Relaxed point defects in GaGeTe (R-3m)

Each is one defect in a periodic cell, named by the atoms that it adds and removes. Nearby atoms may have rearranged, and its site needn't be the most stable one. Unless it was free, the lattice is the bulk crystal's, which may come from another functional.

One interstitial Ga atom (Ga17Ge16Te16, charge -2, atomic moments summing to 0.5 μB), relaxed in r2SCAN+rVV10:
49
Lattice="2.0248 -10.5213 0 -10.1241 -3.5071 0 0 -4.6761 -11.6913" pbc="T T T"
Ge -6.102 -10.525 -11.38
Ge -6.073 -17.544 -11.288
Ge -8.042 -14.038 -11.283
Ge -4.056 -14.027 -11.291
Ge 0.003 -14.033 -11.305
Ge -2.024 -10.503 -11.254
Ge -4.028 -7.05 -11.328
Ge 0.004 -7.022 -11.229
Ga -6.066 -10.568 -8.963
Ga -8.029 -14.089 -8.851
Ga -4.072 -14.052 -8.853
Ga 0.007 -14.045 -8.87
Ga -8.078 -7.042 -8.853
Ga -4.036 -7.045 -8.883
Ga -2.028 -10.49 -8.831
Ga 0.004 -7.056 -8.801
Te -6.046 -8.261 -7.651
Te -8.039 -11.734 -7.629
Te -4.046 -11.715 -7.591
Te -0.005 -11.726 -7.582
Te -4.029 -4.671 -7.576
Te 0.018 -4.682 -7.595
Te -6.016 -15.259 -7.516
Te -2.028 -8.187 -7.519
Ga -2.021 -12.858 -5.85
Te -8.156 -13.976 -4.175
Te -4.038 -7.02 -4.185
Te -4.038 -13.993 -4.115
Te -6.087 -10.51 -4.112
Te -2.049 -10.532 -4.12
Te -8.156 -6.979 -4.069
Te -2.031 -3.492 -4.105
Te -0.021 -6.939 -4.047
Ga -6.068 -8.141 -2.899
Ga -4.05 -4.721 -2.866
Ga -8.109 -11.661 -2.85
Ga -4.066 -11.672 -2.827
Ga 0.017 -11.677 -2.843
Ga -2.03 -8.16 -2.817
Ga -8.158 -4.624 -2.847
Ga -0.009 -4.632 -2.734
Ge -6.071 -8.181 -0.47
Ge -8.099 -11.685 -0.413
Ge -4.049 -11.69 -0.391
Ge -2.042 -8.154 -0.372
Ge -8.151 -4.671 -0.417
Ge -4.048 -4.702 -0.443
Ge -2.013 -1.176 -0.405
Ge 0.031 -4.679 -0.316

One interstitial Ge atom (Ga16Ge17Te16, charge -2), loosely relaxed in r2SCAN+rVV10:
49
Lattice="2.0248 -10.5213 0 -10.1241 -3.5071 0 0 -4.6761 -11.6913" pbc="T T T"
Ge -4.045 -7.097 -11.485
Ge -8.103 -14.018 -11.378
Ge -4.132 -13.912 -11.404
Ge -6.07 -10.534 -11.413
Ge -6.064 -17.486 -11.316
Ge 0.14 -14.021 -11.283
Ge -2.008 -10.487 -11.344
Ge -0.001 -6.991 -11.296
Ga -3.979 -6.959 -9.086
Ga -4.009 -13.935 -9.014
Ga -6.049 -10.485 -8.973
Ga -8.041 -14.087 -8.939
Ga 0.144 -14.012 -8.86
Ga -2.002 -10.449 -8.905
Ga -8.038 -6.962 -8.868
Ga 0.004 -6.995 -8.863
Ge -1.946 -15.129 -8.633
Te -8.047 -11.708 -7.723
Te -4.01 -11.653 -7.673
Te 0.026 -11.655 -7.66
Te -5.957 -8.153 -7.731
Te -5.987 -15.126 -7.648
Te -2.04 -8.12 -7.635
Te 0.11 -4.668 -7.57
Te -4.834 -5.144 -6.31
Te -6.09 -10.482 -4.261
Te -8.139 -14.005 -4.187
Te -8.122 -6.896 -4.232
Te -2.053 -3.485 -4.199
Te -2.02 -10.492 -4.08
Te -0.023 -6.969 -4.092
Te -3.955 -7.169 -4.027
Te -4.14 -13.873 -3.942
Ga -8.064 -11.654 -2.952
Ga -6.154 -8.175 -2.981
Ga -4.062 -4.728 -2.979
Ga 0.01 -11.689 -2.869
Ga 0.008 -4.586 -2.903
Ga -4.107 -11.53 -2.778
Ga -8.175 -4.616 -2.829
Ga -1.956 -8.225 -2.685
Ge -6.154 -8.148 -0.59
Ge -4.045 -4.736 -0.574
Ge -8.062 -11.655 -0.532
Ge 0.006 -4.631 -0.462
Ge -4.043 -11.607 -0.382
Ge -8.119 -4.638 -0.406
Ge -2.019 -1.153 -0.441
Ge -1.95 -8.192 -0.287

One interstitial Ge atom (Ga16Ge17Te16, charge -4), relaxed in r2SCAN+rVV10:
49
Lattice="2.0248 -10.5213 0 -10.1241 -3.5071 0 0 -4.6761 -11.6913" pbc="T T T"
Ge -6.119 -10.495 -11.465
Ge -6.071 -17.542 -11.291
Ge -7.974 -14.035 -11.27
Ge -4.06 -14.005 -11.307
Ge -0.002 -14.028 -11.294
Ge -4.034 -7.089 -11.345
Ge -2.035 -10.497 -11.184
Ge -0.007 -7.038 -11.15
Ga -6.038 -10.64 -9.046
Ga -8.075 -14.129 -8.863
Ga -4.036 -14.03 -8.855
Ga -8.087 -7.048 -8.851
Ga -4.018 -6.994 -8.895
Ga -0.01 -14.021 -8.845
Ga -2.089 -10.403 -8.767
Ga -0.011 -7.066 -8.724
Te -6.052 -8.3 -7.711
Te -8.033 -11.753 -7.614
Te -6.014 -15.248 -7.539
Te -4.067 -11.703 -7.542
Te -0.047 -11.695 -7.523
Te 0.007 -4.664 -7.549
Te -4.028 -4.642 -7.502
Te -2.029 -8.13 -7.394
Ge -2.023 -12.861 -5.85
Te -4.043 -7.074 -4.315
Te -8.156 -13.984 -4.158
Te -3.996 -14.035 -4.165
Te -2.052 -10.562 -4.193
Te -6.08 -10.538 -4.152
Te -2.008 -3.494 -4.154
Te -8.167 -6.956 -4.079
Te -0.017 -6.905 -3.995
Ga -6.057 -8.137 -2.977
Ga -4.046 -11.705 -2.851
Ga -3.977 -4.809 -2.929
Ga -8.109 -11.66 -2.847
Ga -0.014 -11.688 -2.842
Ga -2.054 -8.203 -2.808
Ga -8.119 -4.581 -2.834
Ga -0.04 -4.568 -2.651
Ge -6.061 -8.163 -0.552
Ge -4.03 -4.707 -0.512
Ge -8.098 -11.685 -0.408
Ge -4.041 -11.692 -0.403
Ge -2.033 -8.112 -0.358
Ge -8.215 -4.672 -0.426
Ge -2.008 -1.193 -0.391
Ge 0.052 -4.707 -0.233

One interstitial Ge atom (Ga16Ge17Te16, charge -1, atomic moments summing to 0.6 μB), loosely relaxed in r2SCAN+rVV10:
49
Lattice="2.0248 -10.5213 0 -10.1241 -3.5071 0 0 -4.6761 -11.6913" pbc="T T T"
Ge -4.024 -7.059 -11.454
Ge -8.099 -14.016 -11.372
Ge -4.114 -13.928 -11.438
Ge -6.07 -10.51 -11.399
Ge -6.062 -17.487 -11.34
Ge 0.133 -14.003 -11.301
Ge -1.988 -10.496 -11.34
Ge 0.008 -6.992 -11.311
Ga -4.076 -13.967 -9.034
Ga -6.07 -10.513 -8.963
Ga -4.031 -6.985 -9.047
Ga -8.085 -14.061 -8.937
Ga 0.107 -14.003 -8.88
Ga -1.996 -10.473 -8.906
Ga -8.068 -6.99 -8.894
Ga -0.002 -6.997 -8.879
Ge -1.993 -15.123 -8.609
Te -6.047 -15.154 -7.678
Te -8.073 -11.701 -7.696
Te -4.025 -11.672 -7.698
Te -6.007 -8.186 -7.72
Te -2.048 -8.133 -7.657
Te 0.019 -11.671 -7.639
Te 0.068 -4.672 -7.594
Te -4.782 -5.101 -6.253
Te -8.125 -14 -4.19
Te -6.067 -10.474 -4.243
Te -8.119 -6.904 -4.236
Te -2.028 -3.479 -4.172
Te -2.005 -10.482 -4.116
Te 0.01 -6.964 -4.135
Te -3.961 -7.136 -3.968
Te -4.091 -13.905 -3.937
Ga -8.053 -11.653 -2.955
Ga -6.168 -8.166 -2.955
Ga 0.017 -11.678 -2.872
Ga -4.012 -4.703 -2.899
Ga 0.024 -4.603 -2.903
Ga -4.071 -11.516 -2.811
Ga -8.166 -4.631 -2.848
Ga -1.898 -8.218 -2.738
Ge -6.148 -8.136 -0.559
Ge -8.06 -11.648 -0.534
Ge -4.026 -4.713 -0.504
Ge 0.017 -4.633 -0.464
Ge -4.036 -11.626 -0.405
Ge -8.114 -4.635 -0.422
Ge -2.002 -1.136 -0.443
Ge -1.955 -8.187 -0.336

One interstitial Ge atom (Ga16Ge17Te16, charge -3, atomic moments summing to 0.5 μB), relaxed in r2SCAN+rVV10:
49
Lattice="2.0248 -10.5213 0 -10.1241 -3.5071 0 0 -4.6761 -11.6913" pbc="T T T"
Ge -6.11 -10.511 -11.436
Ge -4.029 -7.093 -11.355
Ge -6.066 -17.536 -11.295
Ge -8.022 -14.044 -11.274
Ge -4.053 -14.014 -11.292
Ge -0.013 -14.039 -11.298
Ge -2.038 -10.487 -11.194
Ge -0.001 -7.021 -11.199
Ga -6.035 -10.602 -9.021
Ga -8.061 -14.11 -8.855
Ga -0.011 -14.035 -8.856
Ga -8.073 -7.034 -8.857
Ga -4.031 -7.004 -8.911
Ga -4.034 -14.026 -8.846
Ga -2.071 -10.401 -8.78
Ga -0.006 -7.039 -8.774
Te -6.048 -8.279 -7.693
Te -8.043 -11.734 -7.646
Te -4.05 -11.693 -7.552
Te -0.038 -11.704 -7.558
Te 0.019 -4.657 -7.581
Te -6.013 -15.237 -7.538
Te -4.027 -4.658 -7.523
Te -2.023 -8.111 -7.448
Ge -2.025 -12.863 -5.846
Te -4.048 -7.09 -4.251
Te -8.161 -13.991 -4.165
Te -2.048 -10.547 -4.173
Te -4.015 -14.026 -4.131
Te -6.084 -10.537 -4.119
Te -2.015 -3.507 -4.15
Te -8.162 -6.975 -4.048
Te -0.013 -6.925 -4.009
Ga -0.009 -11.697 -2.855
Ga -6.068 -8.154 -2.924
Ga -3.994 -4.798 -2.923
Ga -8.113 -11.672 -2.843
Ga -4.04 -11.69 -2.841
Ga -2.031 -8.196 -2.793
Ga -8.148 -4.602 -2.84
Ga -0.041 -4.606 -2.674
Ge -6.069 -8.182 -0.498
Ge -4.033 -4.718 -0.507
Ge -8.106 -11.695 -0.405
Ge -4.033 -11.686 -0.399
Ge -8.173 -4.667 -0.423
Ge -2.017 -1.189 -0.408
Ge -2.04 -8.112 -0.348
Ge 0.04 -4.692 -0.259

One interstitial Te atom (Ga16Ge16Te17, charge +2), loosely relaxed in r2SCAN+rVV10:
49
Lattice="2.0248 -10.5213 0 -10.1241 -3.5071 0 0 -4.6761 -11.6913" pbc="T T T"
Ge -4.275 -13.956 -11.581
Ge -6.113 -17.542 -11.326
Ge -8.155 -14.008 -11.307
Ge -6.104 -10.52 -11.343
Ge -2.049 -10.503 -11.321
Ge -0.007 -7.002 -11.32
Ge -4.076 -6.966 -11.24
Te -1.598 -14.257 -9.545
Ga -4.385 -13.755 -9.168
Ga -8.054 -14.097 -8.853
Ga -1.978 -10.686 -8.873
Ga -6.082 -10.591 -8.91
Ga -0.025 -7.103 -8.884
Ga -8.051 -7.03 -8.903
Ga -3.952 -7.117 -8.775
Te -6.046 -8.281 -7.66
Te -5.953 -15.231 -7.635
Te -8.074 -11.749 -7.636
Te -4.047 -11.725 -7.574
Te -1.951 -8.335 -7.589
Ga 0.062 -14.097 -7.479
Te 0.255 -4.843 -7.466
Te 0.066 -11.51 -7.321
Te -4.039 -5.145 -6.906
Te -8.169 -6.897 -4.251
Te -6.051 -10.486 -4.158
Te -2.035 -10.515 -4.169
Te 0.046 -6.976 -4.163
Te -8.059 -13.963 -4.141
Te -4.061 -13.973 -4.087
Te -4.046 -6.904 -4.121
Te -1.991 -3.487 -4.108
Ga 0.043 -11.648 -2.96
Ga -1.989 -8.16 -3.025
Ga -6.201 -8.11 -3.031
Ga -8.066 -11.646 -2.889
Ga 0.056 -4.649 -2.872
Ga -4.038 -11.645 -2.842
Ga -8.099 -4.639 -2.849
Ga -4.052 -4.564 -2.808
Ge -6.264 -8.09 -0.617
Ge -2.189 -8.103 -0.563
Ge -2.05 -1.274 -0.534
Ge -4.097 -11.676 -0.416
Ge -8.106 -11.641 -0.431
Ge -8.126 -4.663 -0.423
Ge -0.038 -4.653 -0.425
Ge -4.092 -4.631 -0.37
Ge -0.064 -9.402 -0.122

One interstitial Te atom (Ga16Ge16Te17, charge +4), relaxed in r2SCAN+rVV10:
49
Lattice="2.0248 -10.5213 0 -10.1241 -3.5071 0 0 -4.6761 -11.6913" pbc="T T T"
Ge -2.01 -10.534 -11.399
Ge -6.094 -17.534 -11.253
Ge -8.097 -14.058 -11.35
Ge -4.072 -14.036 -11.35
Ge 0.049 -14.027 -11.336
Ge -6.073 -10.549 -11.289
Ge -4.052 -6.965 -11.314
Ge 0.016 -7.025 -11.264
Ga -1.976 -10.556 -8.967
Ga -4.093 -14.121 -8.933
Ga 0.085 -14.104 -8.917
Ga -7.945 -13.959 -8.899
Ga -4.061 -7.221 -8.879
Ga -6.257 -10.445 -8.846
Ga -8.157 -7.039 -8.809
Ga 0.005 -7.049 -8.81
Te -4.043 -11.729 -7.758
Te 0.065 -11.725 -7.735
Te -4.032 -4.733 -7.721
Te -6.055 -15.222 -7.554
Te -2.024 -8.281 -7.607
Te -8.105 -11.736 -7.521
Te -6.094 -8.192 -7.541
Te -0.013 -4.731 -7.523
Te -2.027 -12.859 -5.847
Te -6.062 -10.461 -4.176
Te -8.091 -6.973 -4.177
Te 0.028 -7.006 -4.167
Te -8.124 -14.009 -4.141
Te -4.046 -6.924 -4.095
Te -4.108 -14.004 -3.957
Te -2.05 -10.473 -3.966
Te -2.018 -3.475 -3.948
Ga -8.043 -11.666 -2.893
Ga -6.073 -8.146 -2.885
Ga -4.149 -11.622 -2.779
Ga 0.043 -11.612 -2.764
Ga -2.003 -7.977 -2.827
Ga -8.257 -4.751 -2.798
Ga 0.189 -4.758 -2.849
Ga -4.081 -4.649 -2.735
Ge -8.077 -11.697 -0.449
Ge -4.095 -11.696 -0.361
Ge -6.085 -8.178 -0.43
Ge -2.016 -8.237 -0.391
Ge 0.006 -4.654 -0.407
Ge -8.097 -4.653 -0.348
Ge -4.058 -4.669 -0.302
Ge -1.994 -1.165 -0.348

One interstitial Te atom (Ga16Ge16Te17, charge -2), loosely relaxed in r2SCAN+rVV10:
49
Lattice="2.0248 -10.5213 0 -10.1241 -3.5071 0 0 -4.6761 -11.6913" pbc="T T T"
Ge -6.026 -17.554 -11.339
Ge -3.969 -13.966 -11.338
Ge 0.002 -7.095 -11.341
Ge -8.055 -14.064 -11.236
Ge 0.046 -14.039 -11.246
Ge -6.065 -10.579 -11.201
Ge -4.003 -6.993 -11.237
Te -1.064 -11.09 -9.484
Ga -3.362 -9.83 -9.114
Ga -3.949 -13.873 -8.881
Ga -0.096 -7.23 -8.895
Ga -8.099 -7.049 -8.908
Ga -8.195 -14.191 -8.759
Ga 0.052 -13.939 -8.759
Ga -4.041 -6.93 -8.775
Ga -6.145 -10.631 -8.74
Te -5.904 -15.231 -7.736
Te 0.085 -4.86 -7.738
Te -8.223 -11.826 -7.58
Te -6.093 -8.199 -7.623
Te -4.038 -4.558 -7.579
Te -2.093 -7.977 -7.367
Te -4.301 -11.815 -7.287
Te 0.609 -12.104 -6.954
Te -1.957 -10.631 -4.286
Te -7.955 -6.955 -4.285
Te 0.112 -7.048 -4.216
Te -8.002 -14.015 -4.057
Te -4.007 -14.012 -4.129
Te -6.022 -10.502 -4.073
Te -4.006 -7.007 -4.116
Te -1.965 -3.563 -4.063
Ga -1.932 -8.297 -3.052
Ga 0.196 -4.668 -3.031
Ga 0.05 -11.701 -2.872
Ga -6.034 -8.146 -2.851
Ga -8.044 -11.674 -2.815
Ga -3.947 -11.672 -2.849
Ga -8.004 -4.713 -2.832
Ga -4.056 -4.678 -2.756
Ge -1.937 -8.298 -0.649
Ge 0.173 -4.673 -0.634
Ge -8.073 -11.701 -0.398
Ge -3.995 -11.661 -0.397
Ge -6.056 -8.194 -0.412
Ge -8.072 -4.724 -0.383
Ge -1.997 -1.17 -0.423
Ge -4.073 -4.672 -0.297
Ge -1.892 -5.893 -0.189

One interstitial Te atom (Ga16Ge16Te17, charge -4), loosely relaxed in r2SCAN+rVV10:
49
Lattice="2.0248 -10.5213 0 -10.1241 -3.5071 0 0 -4.6761 -11.6913" pbc="T T T"
Ge -2.052 -5.815 -11.526
Ge -3.997 -13.957 -11.351
Ge -6.14 -17.481 -11.322
Ge -8.059 -13.975 -11.257
Ge -6.06 -10.475 -11.314
Ge -2.039 -10.463 -11.252
Ge -4.116 -7.057 -11.177
Ge 0.032 -7.093 -11.138
Te 0.098 -12.931 -9.871
Ga -2.086 -4.882 -9.123
Ga -3.981 -14.015 -8.909
Ga -6.039 -10.512 -8.874
Ga -8.267 -7.039 -8.866
Ga -8.188 -14.071 -8.785
Ga -1.875 -10.541 -8.78
Ga 0.115 -7.097 -8.672
Ga -4.249 -7.026 -8.716
Te -6.058 -15.201 -7.664
Te -3.986 -11.684 -7.63
Te -2.108 -8.134 -7.558
Te -7.9 -11.738 -7.509
Te -6.275 -8.27 -7.522
Te 0.019 -4.76 -7.398
Te -4.2 -4.706 -7.424
Te 0.034 -11.196 -7.082
Te -5.85 -10.306 -4.321
Te -4.201 -6.824 -4.335
Te 0.04 -6.964 -4.177
Te -8.029 -13.961 -4.149
Te -2.027 -10.461 -4.128
Te -2.025 -3.448 -4.111
Te -4.087 -13.955 -4.039
Te -8.142 -6.947 -4.046
Ga -7.856 -11.535 -3.082
Ga -2.19 -8.032 -3.088
Ga -6.023 -8.082 -2.868
Ga -4.019 -4.603 -2.869
Ga -4.033 -11.571 -2.826
Ga -0.055 -4.661 -2.843
Ga -8.153 -4.601 -2.778
Ga 0.031 -11.505 -2.503
Ge -7.994 -11.495 -0.659
Ge 0.014 -9.251 -0.712
Ge -2.147 -7.99 -0.667
Ge -4.067 -11.657 -0.377
Ge -6.054 -8.105 -0.4
Ge 0.017 -4.676 -0.401
Ge -4.067 -4.633 -0.426
Ge -8.15 -4.665 -0.348

One interstitial Te atom (Ga16Ge16Te17, charge -1, atomic moments summing to 0.6 μB), loosely relaxed in r2SCAN+rVV10:
49
Lattice="2.0248 -10.5213 0 -10.1241 -3.5071 0 0 -4.6761 -11.6913" pbc="T T T"
Ge -6.02 -17.567 -11.321
Ge -3.985 -13.981 -11.307
Ge 0.061 -14.035 -11.256
Ge -0.006 -7.087 -11.315
Ge -8.069 -14.067 -11.246
Ge -6.041 -10.559 -11.247
Ge -3.996 -7.001 -11.25
Te -1.057 -11.126 -9.445
Ga -3.251 -9.928 -9.017
Ga -3.934 -13.913 -8.859
Ga -0.078 -7.25 -8.88
Ga -8.07 -7.081 -8.9
Ga -8.067 -14.173 -8.774
Ga 0.113 -14.048 -8.777
Ga -6.081 -10.6 -8.791
Ga -4.037 -6.979 -8.796
Te -5.868 -15.269 -7.696
Te 0.119 -4.89 -7.693
Te -8.159 -11.812 -7.606
Te -6.072 -8.212 -7.59
Te -4.006 -4.602 -7.586
Te -2.096 -8.029 -7.365
Te -4.306 -11.829 -7.275
Te 0.558 -12.047 -7.073
Te -1.986 -10.592 -4.253
Te -7.984 -6.945 -4.258
Te -4.067 -13.971 -4.155
Te 0.091 -7.033 -4.199
Te -8.034 -14.011 -4.072
Te -6.042 -10.484 -4.067
Te -4.033 -6.979 -4.118
Te -1.982 -3.52 -4.082
Ga -1.963 -8.25 -3.017
Ga 0.159 -4.649 -3.007
Ga 0.022 -11.672 -2.858
Ga -4.09 -4.619 -2.861
Ga -8.054 -11.672 -2.821
Ga -3.973 -11.657 -2.83
Ga -6.053 -8.134 -2.834
Ga -8.042 -4.698 -2.827
Ge -1.954 -8.289 -0.607
Ge 0.139 -4.669 -0.604
Ge -8.054 -11.704 -0.409
Ge -3.993 -11.67 -0.389
Ge -6.059 -8.196 -0.403
Ge -8.077 -4.73 -0.386
Ge -4.095 -4.635 -0.437
Ge -1.994 -1.164 -0.423
Ge -1.958 -5.865 -0.202

One interstitial Te atom (Ga16Ge16Te17, charge -3, atomic moments summing to 0.6 μB), loosely relaxed in r2SCAN+rVV10:
49
Lattice="2.0248 -10.5213 0 -10.1241 -3.5071 0 0 -4.6761 -11.6913" pbc="T T T"
Ge -2.038 -5.793 -11.533
Ge -6.127 -17.496 -11.304
Ge -8.073 -13.968 -11.269
Ge -4.025 -13.967 -11.332
Ge -6.043 -10.469 -11.316
Ge -2.03 -10.47 -11.257
Ge 0.053 -7.06 -11.165
Ge -4.128 -7.018 -11.214
Te 0.093 -12.9 -9.851
Ga -2.076 -4.851 -9.116
Ga -3.993 -14.028 -8.894
Ga -6.062 -10.525 -8.881
Ga -8.254 -7.043 -8.855
Ga -8.202 -14.091 -8.794
Ga -1.887 -10.574 -8.787
Ga -4.203 -7.017 -8.754
Ga 0.099 -7.087 -8.701
Te -6.071 -15.209 -7.659
Te -4.007 -11.69 -7.637
Te -6.218 -8.255 -7.569
Te -2.1 -8.154 -7.581
Te -7.94 -11.741 -7.534
Te 0.037 -4.773 -7.397
Te -4.204 -4.723 -7.427
Te 0.017 -11.235 -7.084
Te -5.9 -10.329 -4.298
Te -4.176 -6.823 -4.288
Te -8.039 -13.955 -4.116
Te -4.075 -13.934 -4.055
Te -2.024 -10.458 -4.098
Te 0.024 -6.954 -4.136
Te -8.124 -6.936 -4.06
Te -2.018 -3.442 -4.14
Ga -7.896 -11.542 -3.045
Ga -2.182 -8.044 -3.048
Ga -6.026 -8.087 -2.869
Ga -4.011 -4.569 -2.868
Ga -4.045 -11.568 -2.832
Ga -8.121 -4.593 -2.796
Ga -0.046 -4.621 -2.848
Ga 0.034 -11.565 -2.525
Ge 0.01 -9.266 -0.681
Ge -7.979 -11.521 -0.627
Ge -2.161 -8.021 -0.636
Ge -4.089 -11.645 -0.39
Ge -6.063 -8.107 -0.408
Ge -8.119 -4.656 -0.37
Ge 0.005 -4.658 -0.407
Ge -4.046 -4.616 -0.423

Ga in place of one Ge atom (Ga17Ge15Te16, charge +1), relaxed in r2SCAN+rVV10:
48
Lattice="2.0248 -10.5213 0 -10.1241 -3.5071 0 0 -4.6761 -11.6913" pbc="T T T"
Ge -0.002 -7.012 -11.358
Ge -6.054 -17.538 -11.275
Ge -8.103 -14.016 -11.29
Ge -4.044 -14.043 -11.255
Ge -0.002 -14.008 -11.29
Ge -6.082 -10.527 -11.282
Ge -2.029 -10.517 -11.301
Ge -4.046 -7.018 -11.293
Ga -2.066 -10.598 -8.855
Ga -0.019 -7.084 -8.892
Ga -8.089 -14.103 -8.84
Ga -4.08 -14.082 -8.809
Ga -0.019 -14.088 -8.839
Ga -6.083 -10.567 -8.831
Ga -8.099 -7.075 -8.827
Ga -4.075 -7.056 -8.848
Te -8.12 -11.74 -7.611
Te -4.073 -11.741 -7.556
Te -0.012 -11.741 -7.602
Te -6.074 -8.233 -7.564
Te -2.039 -8.239 -7.624
Te -4.06 -4.725 -7.574
Te -0.008 -4.742 -7.61
Te -6.084 -15.27 -7.547
Te -4.02 -13.966 -4.074
Te -2.024 -10.453 -4.073
Te -4.044 -6.967 -4.05
Te -8.082 -13.967 -4.039
Te -6.061 -10.469 -4.05
Te -8.077 -6.96 -4.032
Te 0.011 -6.962 -4.011
Te -2.012 -3.45 -4.046
Ga -8.073 -11.626 -2.778
Ga -4.026 -11.638 -2.807
Ga 0 -11.62 -2.817
Ga -6.054 -8.136 -2.778
Ga -2.022 -8.129 -2.784
Ga -8.057 -4.606 -2.808
Ga -4.033 -4.624 -2.801
Ga 0.018 -4.596 -2.757
Ge -4.049 -11.688 -0.365
Ge -8.104 -4.668 -0.353
Ge -4.062 -4.686 -0.351
Ge -2.029 -1.149 -0.359
Ge -8.079 -11.683 -0.322
Ge -6.067 -8.198 -0.329
Ge -2.05 -8.179 -0.332
Ga -0.009 -4.698 -0.29

Ga in place of one Ge atom (Ga17Ge15Te16, charge -3), loosely relaxed in r2SCAN+rVV10:
48
Lattice="2.0248 -10.5213 0 -10.1241 -3.5071 0 0 -4.6761 -11.6913" pbc="T T T"
Ge -8.065 -14.048 -11.396
Ge -2.07 -10.543 -11.388
Ge -0.001 -6.985 -11.39
Ge -6.047 -17.553 -11.289
Ge -4.026 -14.05 -11.286
Ge -0.002 -13.999 -11.307
Ge -6.113 -10.539 -11.309
Ge -4.024 -7.037 -11.311
Ga -0.017 -9.36 -10.797
Ga -8.192 -14.015 -8.922
Ga 0.007 -14.04 -8.857
Ga -6.093 -10.584 -8.861
Ga -2.012 -10.528 -8.919
Ga -4.045 -7.06 -8.868
Ga -0.031 -7.08 -8.916
Ga -4.096 -14.066 -8.841
Ga -8.123 -7.025 -8.841
Te -6.077 -15.237 -7.556
Te -8.107 -11.689 -7.55
Te -4.092 -11.747 -7.562
Te -6.076 -8.23 -7.609
Te -4.049 -4.709 -7.614
Te -0.003 -4.661 -7.558
Te -0.033 -11.746 -7.541
Te -2.056 -8.206 -7.546
Te -4.034 -13.959 -4.152
Te -8.097 -14.019 -4.11
Te -6.07 -10.482 -4.061
Te -2.035 -10.488 -4.14
Te -8.09 -6.975 -4.078
Te -4.025 -6.976 -4.124
Te 0.009 -6.941 -4.035
Te -1.949 -3.518 -4.038
Ga -8.13 -11.679 -2.852
Ga -0.016 -11.703 -2.871
Ga -1.973 -8.156 -2.864
Ga -6.065 -8.096 -2.851
Ga -8.045 -4.664 -2.878
Ga -4.022 -4.612 -2.874
Ga -4.024 -11.656 -2.828
Ga 0.074 -4.616 -2.115
Ge -8.064 -11.712 -0.422
Ge -4.037 -11.7 -0.379
Ge -6.036 -8.207 -0.424
Ge -2.048 -8.197 -0.433
Ge -4.109 -4.695 -0.436
Ge -8.103 -4.649 -0.44
Ge -2.033 -1.121 -0.43

Ga in place of one Te atom (Ga17Ge16Te15, charge -3), loosely relaxed in r2SCAN+rVV10:
48
Lattice="2.0248 -10.5213 0 -10.1241 -3.5071 0 0 -4.6761 -11.6913" pbc="T T T"
Ge -4.045 -14.016 -11.354
Ge -8.121 -14.054 -11.322
Ge -6.1 -10.505 -11.33
Ge -2.02 -10.535 -11.35
Ge -4.032 -6.997 -11.32
Ge -6.108 -17.516 -11.194
Ge 0.027 -14.036 -11.16
Ge -0.002 -7.025 -11.214
Ga -4.06 -14.085 -8.918
Ga -8.102 -14.048 -8.875
Ga -6.097 -10.532 -8.887
Ga -1.987 -10.542 -8.914
Ga -4.051 -7.052 -8.878
Ga 0.427 -14.308 -8.688
Ga -8.543 -7.265 -8.705
Ga -0.031 -6.618 -8.737
Te -6.068 -15.24 -7.686
Te -8.115 -11.707 -7.691
Te -4.034 -11.719 -7.698
Te 0.003 -11.738 -7.68
Te -6.087 -8.2 -7.694
Te -2.008 -8.226 -7.69
Te -4.04 -4.69 -7.707
Ga 0.02 -4.789 -7.047
Te 0.007 -6.964 -4.269
Te -8.094 -6.958 -4.165
Te -8.104 -14.009 -4.145
Te -4.053 -13.992 -4.133
Te -6.07 -10.491 -4.12
Te -2.013 -10.493 -4.146
Te -4.052 -6.992 -4.122
Te -2.031 -3.465 -4.147
Ga -8.133 -11.659 -2.872
Ga -6.088 -8.143 -2.862
Ga -1.953 -8.145 -2.878
Ga 0.017 -4.66 -2.897
Ga -4.044 -4.645 -2.864
Ga -4.033 -11.655 -2.836
Ga 0.008 -11.657 -2.831
Ga -8.096 -4.641 -2.832
Ge -8.121 -11.716 -0.434
Ge -4.079 -11.7 -0.403
Ge -6.104 -8.175 -0.431
Ge -1.969 -8.21 -0.424
Ge -4.06 -4.665 -0.431
Ge -0.006 -4.654 -0.447
Ge -8.15 -4.635 -0.401
Ge -1.996 -1.14 -0.401

Ga in place of one Te atom (Ga17Ge16Te15, charge -2, atomic moments summing to 0.5 μB), relaxed in r2SCAN+rVV10:
48
Lattice="2.0248 -10.5213 0 -10.1241 -3.5071 0 0 -4.6761 -11.6913" pbc="T T T"
Ge -4.047 -14.015 -11.354
Ge -8.113 -14.049 -11.324
Ge -6.088 -10.51 -11.311
Ge -2.026 -10.53 -11.347
Ge -4.032 -7.001 -11.31
Ge -6.068 -17.522 -11.216
Ge -0.009 -14.027 -11.219
Ge 0 -7.028 -11.193
Ga -8.102 -14.076 -8.883
Ga -4.062 -14.07 -8.923
Ga -2.024 -10.551 -8.916
Ga -6.087 -10.535 -8.87
Ga -4.032 -7.042 -8.872
Ga 0.18 -14.169 -8.746
Ga -8.281 -7.142 -8.743
Ga -0.001 -6.866 -8.703
Te -6.054 -15.219 -7.66
Te -4.037 -11.736 -7.67
Te -0.021 -11.706 -7.659
Te -4.081 -4.692 -7.662
Te -8.074 -11.76 -7.641
Te -2.023 -8.255 -7.646
Te -6.044 -8.205 -7.646
Ga 0.013 -4.722 -7.636
Te 0.01 -6.983 -4.18
Te -8.095 -14.006 -4.111
Te -4.066 -13.989 -4.102
Te -6.07 -10.488 -4.105
Te -2.015 -10.5 -4.133
Te -8.116 -6.966 -4.139
Te -4.064 -6.976 -4.139
Te -2.023 -3.471 -4.143
Ga -6.085 -8.136 -2.859
Ga -2.008 -8.148 -2.884
Ga 0.003 -4.659 -2.864
Ga -4.045 -4.642 -2.858
Ga -8.104 -11.666 -2.837
Ga -4.029 -11.65 -2.829
Ga 0.013 -11.662 -2.823
Ga -8.101 -4.649 -2.801
Ge -8.109 -11.717 -0.402
Ge -4.06 -11.689 -0.404
Ge -6.098 -8.17 -0.425
Ge -2.006 -8.189 -0.448
Ge -8.139 -4.653 -0.366
Ge -4.059 -4.663 -0.423
Ge -0.008 -4.654 -0.423
Ge -1.997 -1.154 -0.384
